Relaxed structures from a DFT study of these cases:
- tetrakis(dimethylamido)hafnium adsorbed on a full inhibitor layer of acetylacetone (enol) (bound by Hacac → C5H7O2* + ½ H2; 2.7 per nm²), less one molecule per cell, on bare W(110)
- the reaction [C5H7O2]* + Hf(NMe2)4 → NMe2* + [C5H7O2]Hf(NMe2)3* (Hf(NMe2)4 = tetrakis(dimethylamido)hafnium) at a full inhibitor layer of acetylacetone (enol) (bound by Hacac → C5H7O2* + ½ H2; 2.7 per nm²) on bare W(110)
- the reaction Hf(NMe2)4 → Hf(NMe2)3* + NMe2* (Hf(NMe2)4 = tetrakis(dimethylamido)hafnium) at a full inhibitor layer of acetylacetone (enol) (bound by Hacac → C5H7O2* + ½ H2; 2.7 per nm²) on bare W(110)
- the reaction Hf(NMe2)4 → C8H23HfN4* + H* (by C-H scission; Hf(NMe2)4 = tetrakis(dimethylamido)hafnium) at a full inhibitor layer of acetylacetone (enol) (bound by Hacac → C5H7O2* + ½ H2; 2.7 per nm²), less one molecule per cell, on bare W(110)
- the reaction Hf(NMe2)4 → C8H23HfN4* + H* (by C-H scission; Hf(NMe2)4 = tetrakis(dimethylamido)hafnium) at a full inhibitor layer of acetylacetone (enol) (bound by Hacac → C5H7O2* + ½ H2; 2.7 per nm²) on bare W(110)
- tetrakis(dimethylamido)hafnium adsorbed on a full inhibitor layer of acetylacetone (enol) (bound by Hacac → C5H7O2* + ½ H2; 2.7 per nm²) on bare W(110)

They can include metastable forms and reference structures, such as a clean host or a free molecule. Learned potentials proposed many of the starting structures, and made any amorphous part.

A slab (C28H52HfN4O8W84, net moment 0.8 μB), relaxed in r2SCAN+rVV10 with the first 42 atoms held:
177
Lattice="12.9382 0 0 -5.9863 11.47 0 0 0 30" pbc="T T F"
W 3.862 0.273 6
W 11.586 0.819 6
W 6.373 1.365 6
W 1.159 1.912 6
W 8.883 2.458 6
W 3.669 3.004 6
W -1.545 3.55 6
W 6.179 4.096 6
W 0.965 4.643 6
W 8.69 5.189 6
W 3.476 5.735 6
W -1.738 6.281 6
W 5.986 6.827 6
W 0.772 7.374 6
W 8.497 7.92 6
W 3.283 8.466 6
W -1.931 9.012 6
W 5.793 9.558 6
W 0.579 10.104 6
W -4.635 10.651 6
W 3.09 11.197 6
W 0 0 8.235
W 7.724 0.546 8.235
W 2.51 1.092 8.235
W 10.235 1.639 8.235
W 5.021 2.185 8.235
W -0.193 2.731 8.235
W 7.531 3.277 8.235
W 2.317 3.823 8.235
W 10.042 4.37 8.235
W 4.828 4.916 8.235
W -0.386 5.462 8.235
W 7.338 6.008 8.235
W 2.124 6.554 8.235
W -3.09 7.101 8.235
W 4.635 7.647 8.235
W -0.579 8.193 8.235
W 7.145 8.739 8.235
W 1.931 9.285 8.235
W -3.283 9.832 8.235
W 4.441 10.378 8.235
W -0.772 10.924 8.235
W 8.666 5.191 10.443
W 0.752 7.376 10.436
W 5.783 9.561 10.441
W 3.84 0.276 10.466
W 11.599 0.829 10.451
W 6.366 1.347 10.516
W 1.153 1.895 10.503
W 8.859 2.457 10.463
W 3.653 3.008 10.472
W -1.541 3.534 10.496
W 6.159 4.062 10.491
W 0.946 4.641 10.456
W 3.473 5.715 10.507
W -1.754 6.26 10.468
W 5.979 6.82 10.465
W 8.516 7.923 10.488
W 3.269 8.445 10.457
W -1.92 8.999 10.452
W 0.598 10.116 10.481
W -4.637 10.632 10.52
W 3.104 11.187 10.45
W 4.441 10.298 12.529
W 2.523 1.034 12.621
W 7.553 3.25 12.637
W -0.378 5.439 12.643
W 7.349 5.951 12.588
W 2.081 6.573 12.636
W -0.562 8.162 12.571
W 7.062 8.693 12.65
W 7.864 0.51 12.706
W 10.21 1.596 12.655
W -0.14 2.787 12.735
W 2.259 3.793 12.717
W 9.974 4.346 12.667
W 4.905 4.952 12.713
W -3.134 7.088 12.685
W 4.671 7.619 12.68
W 1.892 9.274 12.672
W -3.167 9.79 12.74
W -0.813 10.881 12.653
W 4.982 2.103 12.804
W 6.903 11.381 12.826
H -1.332 6.867 13.691
O 11.99 1.488 14.14
O 4.112 3.729 14.158
O 7.513 1.904 14.257
O -0.595 4.186 14.334
O -3.558 8.415 14.339
O 1.508 10.654 14.322
O -3.622 11.169 14.282
O 4.557 6.391 14.354
C 2.37 5.336 14.618
C 3.178 6.57 14.628
C 5.512 0.574 14.734
C 10.688 1.632 14.724
C 6.156 1.902 14.689
C 10.225 3.01 14.705
C -1.98 4.276 14.676
C 7.996 8.43 14.655
C 0.126 10.709 14.652
C 2.836 3.948 14.768
C 7.402 9.738 14.82
C -4.964 11.083 14.762
H 9.263 3.092 15.205
H 1.431 5.45 15.157
H 7.848 6.345 15.183
H 4.597 0.564 15.323
H 0.004 8.697 15.39
H 6.476 9.701 15.387
H -1.775 6.189 15.627
C 7.567 7.33 15.588
H 3.451 8.475 15.586
H 4.634 11.139 15.555
H 6.282 3.797 15.7
H 6.484 7.337 15.718
C -0.263 9.712 15.707
C 10.33 0.69 15.824
H 0.854 1.51 15.765
C -2.172 5.194 15.85
C 2.988 7.505 15.793
H 9.246 0.697 15.945
C 6.067 2.748 15.931
H -1.339 9.743 15.873
C 0.842 0.449 15.998
H 2.92 2.223 16.034
H 1.927 7.672 15.981
C 2.65 3.278 16.085
H 9.706 5.292 16.091
H 5.087 2.691 16.393
H 1.601 3.355 16.376
H -0.103 0.217 16.483
H 8.058 7.438 16.566
H 1.652 0.231 16.706
H 6.81 2.388 16.655
H -1.65 4.803 16.733
H 3.444 7.081 16.698
H 0.252 9.927 16.654
H 10.795 0.959 16.781
H 3.252 3.768 16.861
H -2.505 7.923 16.966
H 0.531 5.864 17.293
H -3.397 9.524 17.297
H 9.255 3.261 17.491
H 7.466 5.001 17.594
H -0.32 7.376 17.646
C -2.99 8.59 17.669
C 0.219 6.541 18.104
C 9.471 3.483 18.546
C 7.74 5.143 18.65
H 1.134 6.95 18.558
H 10.534 3.287 18.712
N 9.142 4.851 18.883
H 7.507 6.18 18.912
H 0.409 4.004 18.987
N -3.166 8.206 18.955
N -0.603 5.861 19.082
H 8.893 2.771 19.154
H 7.088 4.49 19.25
H -4.881 9.35 19.407
Hf -2.536 6.287 19.538
C 0.107 4.77 19.718
C -3.874 9.161 19.797
H -3.342 10.119 19.831
H 1.021 5.118 20.222
H -0.522 4.285 20.472
H -3.962 8.775 20.812
N -2.724 6.206 21.55
H -1.117 7.565 21.653
H 8.658 4.833 21.791
C -1.783 7.002 22.317
C 9.339 5.431 22.398
H 9.905 4.748 23.049
H -1.15 6.377 22.964
H -2.297 7.73 22.961
H 8.737 6.076 23.055

A slab (C28H52HfN4O8W84), relaxed in r2SCAN+rVV10 with the first 42 atoms held:
177
Lattice="12.9382 0 0 -5.9863 11.47 0 0 0 30" pbc="T T F"
W 3.862 0.273 6
W 11.586 0.819 6
W 6.373 1.365 6
W 1.159 1.912 6
W 8.883 2.458 6
W 3.669 3.004 6
W -1.545 3.55 6
W 6.179 4.096 6
W 0.965 4.643 6
W 8.69 5.189 6
W 3.476 5.735 6
W -1.738 6.281 6
W 5.986 6.827 6
W 0.772 7.374 6
W 8.497 7.92 6
W 3.283 8.466 6
W -1.931 9.012 6
W 5.793 9.558 6
W 0.579 10.104 6
W -4.635 10.651 6
W 3.09 11.197 6
W 0 0 8.235
W 7.724 0.546 8.235
W 2.51 1.092 8.235
W 10.235 1.639 8.235
W 5.021 2.185 8.235
W -0.193 2.731 8.235
W 7.531 3.277 8.235
W 2.317 3.823 8.235
W 10.042 4.37 8.235
W 4.828 4.916 8.235
W -0.386 5.462 8.235
W 7.338 6.008 8.235
W 2.124 6.554 8.235
W -3.09 7.101 8.235
W 4.635 7.647 8.235
W -0.579 8.193 8.235
W 7.145 8.739 8.235
W 1.931 9.285 8.235
W -3.283 9.832 8.235
W 4.441 10.378 8.235
W -0.772 10.924 8.235
W 8.679 5.193 10.438
W 0.764 7.399 10.432
W 3.282 8.457 10.443
W 3.858 0.295 10.47
W 11.588 0.829 10.472
W 6.363 1.342 10.46
W 1.152 1.892 10.5
W 8.868 2.461 10.454
W 3.654 3.012 10.478
W -1.545 3.529 10.509
W 6.167 4.071 10.467
W 0.951 4.63 10.461
W 3.487 5.746 10.487
W -1.754 6.262 10.464
W 5.993 6.831 10.482
W 8.507 7.929 10.494
W -1.918 9.011 10.45
W 5.776 9.55 10.479
W 0.596 10.112 10.464
W -4.644 10.634 10.514
W 3.098 11.187 10.468
W 2.583 1.089 12.645
W 7.52 3.294 12.556
W 4.902 4.935 12.626
W -0.356 5.47 12.585
W 7.319 5.998 12.607
W 2.092 6.53 12.572
W -3.134 7.113 12.64
W -0.576 8.163 12.607
W 4.421 10.305 12.574
W 7.768 0.586 12.694
W 10.161 1.632 12.699
W -0.107 2.771 12.721
W 2.369 3.785 12.687
W 9.98 4.399 12.713
W 7.06 8.716 12.733
W 1.943 9.306 12.709
W -3.176 9.834 12.656
W -0.721 10.892 12.679
W 5.05 2.109 12.819
W 6.954 11.407 12.823
W 4.621 7.587 12.89
O 12.058 1.501 14.145
O -0.66 4.203 14.218
O 3.628 4.502 14.264
O -3.44 8.507 14.274
O -3.444 11.211 14.276
H -0.721 7.382 14.486
C 0.165 9.466 14.477
C 2.63 5.427 14.57
C 3.012 6.843 14.575
O 1.544 9.342 14.642
C 10.763 1.611 14.746
C 10.239 2.974 14.704
C -2.009 4.27 14.696
C 8.137 8.542 14.664
C -4.793 11.198 14.711
O 7.645 0.549 14.782
N 5.275 2.41 14.803
H 7.29 3.04 14.845
C 7.525 9.866 14.796
C -0.377 10.835 14.852
H 2.202 7.459 14.971
C 4.336 7.344 15.112
C -0.562 8.32 15.133
H 3.745 9.452 15.188
H 9.308 3.018 15.266
H 8.198 6.532 15.344
H 3.489 1.495 15.418
C 6.333 3.193 15.385
H 6.102 4.269 15.375
H 6.66 9.845 15.449
C 6.668 0.137 15.462
H 1.34 3.958 15.502
H -1.548 8.6 15.492
H -1.28 10.768 15.458
H 1.233 1.645 15.707
C 1.775 4.938 15.705
C 7.876 7.512 15.717
C 4.237 2.184 15.796
H -1.733 6.121 15.754
C 4.172 8.677 15.826
H 4.97 11.225 15.765
C 1.061 0.591 15.941
C 10.543 0.749 15.941
C -2.093 5.109 15.935
H 0.957 5.632 15.899
H 0.069 7.913 15.93
O 4.9 6.446 16.037
H 6.818 7.44 15.952
H 9.474 0.638 16.108
H 3.747 3.123 16.077
H 5.139 9.008 16.201
H 9.811 5.183 16.261
H 0.078 0.497 16.391
H 6.525 2.898 16.425
H 2.407 4.863 16.595
H 8.457 7.735 16.625
H 1.809 0.27 16.676
H 4.671 1.76 16.71
H -1.502 4.665 16.748
H 3.505 8.565 16.698
H 11.004 1.174 16.842
H 7.805 4.898 16.781
C 6.791 0.22 16.95
H 7.343 1.104 17.274
H 1.384 10.807 17.252
H 5.826 0.166 17.45
C 7.882 4.731 17.855
H 8.198 3.685 18.011
Hf 4.962 6.056 17.965
H 6.727 8.415 18.019
H 8.694 5.368 18.241
H 1.277 5.074 18.438
N 6.63 5.019 18.501
H 2.044 6.668 18.472
H 5.627 9.722 18.477
H 2.68 3.064 18.66
N 3.373 5.059 18.768
C 6.044 8.754 18.803
C 2.067 5.668 18.92
H 4.372 3.252 19.149
N 5.004 7.778 19.056
C 3.376 3.69 19.242
H 6.647 8.944 19.704
C 6.714 4.811 19.938
H 3.603 9.137 19.873
H 1.795 5.773 19.981
C 4.141 8.211 20.131
H 6.908 3.755 20.178
H 3.069 3.625 20.297
H 5.777 5.089 20.432
H 7.517 5.41 20.391
H 3.402 7.447 20.371
H 4.716 8.419 21.046

A slab (C28H52HfN4O8W84), relaxed in r2SCAN+rVV10 with the first 42 atoms held:
177
Lattice="12.9382 0 0 -5.9863 11.47 0 0 0 30" pbc="T T F"
W 3.862 0.273 6
W 11.586 0.819 6
W 6.373 1.365 6
W 1.159 1.912 6
W 8.883 2.458 6
W 3.669 3.004 6
W -1.545 3.55 6
W 6.179 4.096 6
W 0.965 4.643 6
W 8.69 5.189 6
W 3.476 5.735 6
W -1.738 6.281 6
W 5.986 6.827 6
W 0.772 7.374 6
W 8.497 7.92 6
W 3.283 8.466 6
W -1.931 9.012 6
W 5.793 9.558 6
W 0.579 10.104 6
W -4.635 10.651 6
W 3.09 11.197 6
W 0 0 8.235
W 7.724 0.546 8.235
W 2.51 1.092 8.235
W 10.235 1.639 8.235
W 5.021 2.185 8.235
W -0.193 2.731 8.235
W 7.531 3.277 8.235
W 2.317 3.823 8.235
W 10.042 4.37 8.235
W 4.828 4.916 8.235
W -0.386 5.462 8.235
W 7.338 6.008 8.235
W 2.124 6.554 8.235
W -3.09 7.101 8.235
W 4.635 7.647 8.235
W -0.579 8.193 8.235
W 7.145 8.739 8.235
W 1.931 9.285 8.235
W -3.283 9.832 8.235
W 4.441 10.378 8.235
W -0.772 10.924 8.235
W 8.679 5.194 10.439
W 0.763 7.398 10.433
W 3.281 8.456 10.441
W 3.858 0.294 10.468
W 11.589 0.829 10.471
W 6.365 1.341 10.458
W 1.152 1.893 10.498
W 8.869 2.46 10.455
W 3.656 3.012 10.477
W -1.545 3.53 10.508
W 6.168 4.071 10.465
W 0.95 4.631 10.461
W 3.487 5.744 10.486
W -1.755 6.262 10.464
W 5.994 6.83 10.482
W 8.506 7.93 10.497
W -1.919 9.011 10.452
W 5.776 9.55 10.479
W 0.596 10.111 10.466
W -4.643 10.634 10.516
W 3.098 11.188 10.469
W 2.583 1.088 12.65
W 7.522 3.287 12.555
W 4.899 4.932 12.628
W -0.354 5.467 12.589
W 7.318 5.993 12.609
W 2.092 6.53 12.573
W -3.138 7.112 12.644
W -0.577 8.16 12.609
W 4.421 10.304 12.574
W 7.769 0.583 12.698
W 10.162 1.633 12.702
W -0.107 2.773 12.718
W 2.368 3.788 12.683
W 9.982 4.399 12.709
W 7.059 8.715 12.742
W 1.945 9.305 12.711
W -3.175 9.836 12.659
W -0.719 10.891 12.675
W 5.049 2.111 12.799
W 6.959 11.407 12.819
W 4.621 7.59 12.876
O 12.052 1.502 14.14
O -0.639 4.198 14.228
O 3.622 4.502 14.269
O -3.455 8.508 14.271
O -3.428 11.221 14.284
H -0.728 7.38 14.472
C 0.168 9.462 14.474
C 2.639 5.432 14.586
C 3.03 6.844 14.57
O 1.546 9.339 14.645
C 10.76 1.62 14.747
C 10.244 2.987 14.704
C -1.991 4.276 14.689
C 8.124 8.556 14.676
C -4.78 11.218 14.707
O 7.638 0.54 14.788
N 5.217 2.431 14.779
C 7.521 9.893 14.779
H 7.26 2.952 14.883
C -0.382 10.827 14.854
H 2.231 7.468 14.977
C 4.37 7.345 15.084
C -0.562 8.316 15.123
H 3.178 2.176 15.209
H 3.749 9.439 15.219
H 9.313 3.04 15.266
C 6.303 3.142 15.406
H 6.116 4.227 15.403
H 6.657 9.881 15.434
C 6.654 0.136 15.464
H 1.356 3.972 15.536
H 8.065 6.562 15.454
H -1.548 8.595 15.487
H -1.287 10.753 15.456
H 1.171 1.668 15.708
C 4.129 2.268 15.73
C 1.788 4.955 15.729
H -1.643 6.111 15.747
C 7.891 7.588 15.796
C 4.19 8.655 15.836
H 4.956 11.232 15.761
C 1.059 0.607 15.938
C 10.54 0.758 15.942
C -2.081 5.129 15.919
H 0.965 5.646 15.911
H 0.068 7.9 15.915
O 4.969 6.429 15.963
H 9.471 0.655 16.115
H 9.818 5.28 16.194
H 6.87 7.655 16.161
H 5.147 8.991 16.235
H 4.259 1.363 16.336
H 0.091 0.464 16.408
H 6.449 2.826 16.445
H 4.067 3.13 16.406
H 2.419 4.899 16.623
H 8.59 7.805 16.615
H 1.837 0.321 16.656
H 7.918 4.699 16.743
H 3.509 8.509 16.692
H 11.011 1.176 16.841
H -1.559 4.657 16.764
C 6.741 0.263 16.951
H 7.424 1.055 17.256
H 1.15 10.779 17.323
H 5.764 0.408 17.41
C 7.942 4.537 17.821
Hf 5.155 6.156 17.899
H 8.148 3.469 17.996
H 8.797 5.097 18.23
H 2.273 7.131 18.219
N 6.704 4.958 18.419
H 1.339 5.66 18.471
H 7.269 9.204 18.573
H 4.844 9.889 18.633
N 3.428 5.445 18.733
H 2.467 3.566 18.837
C 2.212 6.224 18.831
N 5.602 7.919 18.829
H 7.665 7.51 18.899
H 3.641 8.658 19.042
C 6.963 8.31 19.141
C 4.676 8.962 19.207
H 4.187 3.555 19.251
C 3.266 4.138 19.335
C 6.707 4.754 19.859
H 2.001 6.531 19.867
H 6.74 3.686 20.12
H 7.076 8.55 20.209
H 5.801 5.171 20.318
H 7.568 5.244 20.337
H 4.777 9.217 20.273
H 3.003 4.204 20.402

A slab (C20H28O8W84), relaxed in r2SCAN+rVV10 with the first 42 atoms held:
140
Lattice="12.9382 0 0 -5.9863 11.47 0 0 0 25" pbc="T T F"
W 3.862 0.273 6
W 11.586 0.819 6
W 6.373 1.365 6
W 1.159 1.912 6
W 8.883 2.458 6
W 3.669 3.004 6
W -1.545 3.55 6
W 6.179 4.096 6
W 0.965 4.643 6
W 8.69 5.189 6
W 3.476 5.735 6
W -1.738 6.281 6
W 5.986 6.827 6
W 0.772 7.374 6
W 8.497 7.92 6
W 3.283 8.466 6
W -1.931 9.012 6
W 5.793 9.558 6
W 0.579 10.104 6
W -4.635 10.651 6
W 3.09 11.197 6
W 0 0 8.235
W 7.724 0.546 8.235
W 2.51 1.092 8.235
W 10.235 1.639 8.235
W 5.021 2.185 8.235
W -0.193 2.731 8.235
W 7.531 3.277 8.235
W 2.317 3.823 8.235
W 10.042 4.37 8.235
W 4.828 4.916 8.235
W -0.386 5.462 8.235
W 7.338 6.008 8.235
W 2.124 6.554 8.235
W -3.09 7.101 8.235
W 4.635 7.647 8.235
W -0.579 8.193 8.235
W 7.145 8.739 8.235
W 1.931 9.285 8.235
W -3.283 9.832 8.235
W 4.441 10.378 8.235
W -0.772 10.924 8.235
W 8.872 2.458 10.448
W 8.681 5.197 10.444
W 3.843 0.268 10.455
W 11.589 0.834 10.466
W 6.358 1.346 10.456
W 1.15 1.895 10.505
W 3.661 3 10.481
W -1.54 3.533 10.509
W 6.181 4.093 10.453
W 0.958 4.63 10.476
W 3.476 5.725 10.488
W -1.748 6.262 10.475
W 5.988 6.827 10.483
W 0.777 7.395 10.45
W 8.505 7.927 10.502
W 3.286 8.453 10.459
W -1.917 9.006 10.455
W 5.778 9.565 10.466
W 0.598 10.108 10.472
W -4.649 10.629 10.517
W 3.088 11.191 10.461
W 7.523 3.305 12.532
W 2.558 1.065 12.642
W 5.036 2.118 12.615
W 4.907 4.908 12.644
W -0.358 5.478 12.598
W 7.31 6 12.629
W 2.113 6.509 12.626
W -0.571 8.16 12.628
W 4.402 10.312 12.57
W 7.749 0.607 12.748
W 10.153 1.627 12.673
W -0.114 2.773 12.744
W 2.384 3.77 12.718
W 9.981 4.4 12.718
W -3.14 7.112 12.652
W 4.586 7.634 12.714
W 7.013 8.706 12.743
W 1.922 9.313 12.74
W -3.193 9.834 12.665
W -0.749 10.89 12.672
W 6.94 11.414 12.818
O 12.015 1.486 14.15
O -0.735 4.195 14.223
O 3.651 4.366 14.304
O -3.5 8.507 14.27
O -3.464 11.211 14.287
H -0.717 7.405 14.489
H 5.384 2.713 14.601
C 2.68 5.338 14.586
C 3.209 6.743 14.612
C 0.178 9.509 14.606
C 6.088 0.589 14.694
O 7.449 0.717 14.705
C 10.71 1.573 14.73
C 10.181 2.924 14.733
C -2.091 4.232 14.716
C 8.08 8.546 14.689
O 1.554 9.409 14.689
C -4.815 11.211 14.715
C 7.483 9.885 14.792
H 2.39 7.431 14.873
C -0.499 10.773 14.873
C 5.344 1.778 15.239
C -0.533 8.313 15.175
H 9.224 2.954 15.252
H 6.611 9.876 15.44
H -1.464 10.736 15.365
H 4.312 1.55 15.495
H 8.133 6.556 15.465
H 4.794 11.07 15.504
H -1.512 8.567 15.577
H 1.325 1.649 15.687
H 1.419 3.946 15.654
C 4.25 6.989 15.667
H 3.68 9.085 15.739
C 10.412 0.585 15.804
C 1.853 4.939 15.782
H -1.916 6.111 15.753
C 7.841 7.559 15.793
H 9.332 0.507 15.934
C 1.055 0.618 15.933
H 1.031 5.64 15.933
H 0.11 7.855 15.932
C -2.201 5.077 15.951
H 5.876 2.152 16.121
O 5.017 6.128 16.061
H 6.799 7.505 16.089
H 0.049 0.615 16.345
H 9.706 5.079 16.305
C 4.141 8.324 16.368
H 1.746 0.25 16.701
H 2.496 4.93 16.67
H 8.451 7.825 16.667
H 5.117 8.645 16.731
H 10.868 0.858 16.764
H -1.564 4.679 16.751
H 3.498 8.181 17.244

A slab (C23H45HfN4O6W84), relaxed in r2SCAN+rVV10 with the first 42 atoms held:
163
Lattice="12.9382 0 0 -5.9863 11.47 0 0 0 27.5" pbc="T T F"
W 3.862 0.273 6
W 11.586 0.819 6
W 6.373 1.365 6
W 1.159 1.912 6
W 8.883 2.458 6
W 3.669 3.004 6
W -1.545 3.55 6
W 6.179 4.096 6
W 0.965 4.643 6
W 8.69 5.189 6
W 3.476 5.735 6
W -1.738 6.281 6
W 5.986 6.827 6
W 0.772 7.374 6
W 8.497 7.92 6
W 3.283 8.466 6
W -1.931 9.012 6
W 5.793 9.558 6
W 0.579 10.104 6
W -4.635 10.651 6
W 3.09 11.197 6
W 0 0 8.235
W 7.724 0.546 8.235
W 2.51 1.092 8.235
W 10.235 1.639 8.235
W 5.021 2.185 8.235
W -0.193 2.731 8.235
W 7.531 3.277 8.235
W 2.317 3.823 8.235
W 10.042 4.37 8.235
W 4.828 4.916 8.235
W -0.386 5.462 8.235
W 7.338 6.008 8.235
W 2.124 6.554 8.235
W -3.09 7.101 8.235
W 4.635 7.647 8.235
W -0.579 8.193 8.235
W 7.145 8.739 8.235
W 1.931 9.285 8.235
W -3.283 9.832 8.235
W 4.441 10.378 8.235
W -0.772 10.924 8.235
W 3.65 2.994 10.445
W 8.666 5.199 10.445
W 3.843 0.274 10.46
W 11.59 0.831 10.451
W 6.371 1.351 10.509
W 1.146 1.879 10.494
W 8.858 2.469 10.468
W -1.539 3.539 10.512
W 6.157 4.078 10.49
W 0.958 4.632 10.469
W 3.475 5.728 10.458
W -1.751 6.26 10.48
W 5.986 6.828 10.467
W 0.776 7.366 10.473
W 8.504 7.928 10.509
W 3.279 8.453 10.452
W -1.916 8.987 10.455
W 5.783 9.57 10.451
W 0.605 10.109 10.487
W -4.643 10.625 10.527
W 3.098 11.197 10.458
W 4.431 10.315 12.549
W 2.556 1.092 12.629
W 2.363 3.793 12.59
W 4.832 4.923 12.618
W 7.308 5.973 12.61
W 2.108 6.536 12.621
W 4.602 7.636 12.615
W -0.57 8.131 12.595
W -0.806 10.859 12.634
W 7.845 0.538 12.732
W 10.206 1.6 12.669
W -0.117 2.795 12.721
W 7.545 3.284 12.65
W 9.964 4.386 12.675
W -0.341 5.461 12.664
W -3.129 7.098 12.692
W 7.022 8.724 12.726
W 1.924 9.254 12.7
W -3.16 9.801 12.706
W 4.985 2.129 12.758
W 6.91 11.407 12.82
O 11.998 1.518 14.138
O 7.317 1.939 14.238
O -0.564 4.202 14.326
O -3.556 8.49 14.312
O 1.401 10.66 14.285
O -3.5 11.215 14.251
C 5.385 0.544 14.714
C 10.708 1.68 14.737
C 5.954 1.905 14.718
C 10.246 3.058 14.721
C -1.943 4.313 14.672
C 8.006 8.562 14.682
C 0.024 10.697 14.667
C -4.843 11.23 14.709
C 7.438 9.919 14.778
H 1.78 5.965 15.05
H 4.597 4.967 15.135
H 4.224 6.705 15.138
H 4.431 0.498 15.235
H 9.297 3.147 15.245
H 2.247 4.255 15.215
H 0.016 8.686 15.424
H 6.553 9.93 15.409
H 7.852 6.571 15.482
H -1.714 6.246 15.58
H 4.692 11.203 15.599
H 1.293 1.682 15.664
C -0.333 9.685 15.717
C 2.057 5.18 15.803
C -2.12 5.261 15.828
C 4.355 5.823 15.803
C 7.664 7.606 15.79
H -1.416 9.642 15.845
C 1.044 0.649 15.92
C 10.381 0.753 15.858
H 6.274 3.68 15.856
H 9.3 0.749 16.006
C 5.838 2.688 15.994
H 6.609 7.698 16.049
H 3.787 9.13 15.974
H 9.761 5.377 16.068
H 4.79 2.811 16.279
H 0.046 0.63 16.351
H 1.167 5.01 16.413
H 5.239 5.996 16.426
H 2.333 8.303 16.519
N 3.185 5.558 16.593
H 1.754 0.293 16.677
H -1.599 4.878 16.716
H 8.269 7.82 16.682
H 0.131 9.939 16.679
H 10.863 1.04 16.801
H 6.365 2.182 16.813
C 3.142 8.969 16.853
H 2.679 9.934 17.107
H 5.667 9.443 17.625
N 3.864 8.397 17.977
H 5.63 4.642 18.341
Hf 3.182 6.539 18.399
H -0.56 7.515 18.404
C 4.939 9.244 18.429
H 0.766 8.653 18.7
H 4.568 10.221 18.771
H -0.156 5.076 18.919
N 1.262 6.649 19.036
C 0.304 7.729 19.052
H 5.473 8.773 19.256
C 5.493 4.719 19.422
H 1.449 4.601 19.495
C 0.701 5.404 19.526
N 4.397 5.61 19.741
H 5.314 3.702 19.802
H 6.44 5.069 19.858
H -0.086 7.913 20.064
H 0.357 5.489 20.567
C 4.164 5.691 21.169
H 3.318 6.351 21.386
H 3.939 4.705 21.604
H 5.041 6.089 21.701
